Relaxed structures: Fr2TeCl6

In Fr2TeCl6, a fraction x of the Fr atoms was replaced by Cs. Every composition used one cell of 9 atoms with 2 of these sites, and the atoms and the lattice relaxed.

Fr2TeCl6 (Fm-3m), relaxed in MS2 (VASP):
{"group": "Fm-3m", "cell": {"a": 10.719}, "sites": [["Cl", "24e", 0, 0, 0.2381], ["Fr", "8c", 0.25, 0.25, 0.25], ["Te", "4a", 0, 0, 0]]}

Fr2TeCl6 (Fm-3m), relaxed in LC-ωPBE (VASP):
{"group": "Fm-3m", "cell": {"a": 10.745}, "sites": [["Cl", "24e", 0, 0, 0.2339], ["Fr", "8c", 0.25, 0.25, 0.25], ["Te", "4a", 0, 0, 0]]}

FrCsTeCl6 (F-43m), relaxed in PBEsol (VASP):
{"group": "F-43m", "cell": {"a": 10.482}, "sites": [["Cl", "24f", 0, 0, 0.2428], ["Cs", "4c", 0.25, 0.25, 0.25], ["Fr", "4d", 0.25, 0.25, 0.75], ["Te", "4a", 0, 0, 0]]}

FrCsTeCl6 (F-43m), relaxed in r2SCAN (VASP):
{"group": "F-43m", "cell": {"a": 10.616}, "sites": [["Cl", "24f", 0, 0, 0.2408], ["Cs", "4c", 0.25, 0.25, 0.25], ["Fr", "4d", 0.25, 0.25, 0.75], ["Te", "4a", 0, 0, 0]]}

FrCsTeCl6 (F-43m), relaxed in MS2 (VASP):
{"group": "F-43m", "cell": {"a": 10.67}, "sites": [["Cl", "24f", 0, 0, 0.2391], ["Cs", "4d", 0.25, 0.25, 0.75], ["Fr", "4c", 0.25, 0.25, 0.25], ["Te", "4a", 0, 0, 0]]}

FrCsTeCl6 (F-43m), relaxed in LC-ωPBE (VASP):
{"group": "F-43m", "cell": {"a": 10.682}, "sites": [["Cl", "24f", 0, 0, 0.2352], ["Cs", "4c", 0.25, 0.25, 0.25], ["Fr", "4d", 0.25, 0.25, 0.75], ["Te", "4a", 0, 0, 0]]}

Cs2TeCl6 (Fm-3m), relaxed in HSE06 (VASP):
{"group": "Fm-3m", "cell": {"a": 10.734}, "sites": [["Cl", "24e", 0, 0, 0.2365], ["Cs", "8c", 0.25, 0.25, 0.25], ["Te", "4a", 0, 0, 0]]}

Cs2TeCl6 (Fm-3m), relaxed in MS2 (VASP):
{"group": "Fm-3m", "cell": {"a": 10.616}, "sites": [["Cl", "24e", 0, 0, 0.2402], ["Cs", "8c", 0.25, 0.25, 0.25], ["Te", "4a", 0, 0, 0]]}

Cs2TeCl6 (Fm-3m), relaxed in LC-ωPBE (VASP):
{"group": "Fm-3m", "cell": {"a": 10.631}, "sites": [["Cl", "24e", 0, 0, 0.2362], ["Cs", "8c", 0.25, 0.25, 0.25], ["Te", "4a", 0, 0, 0]]}
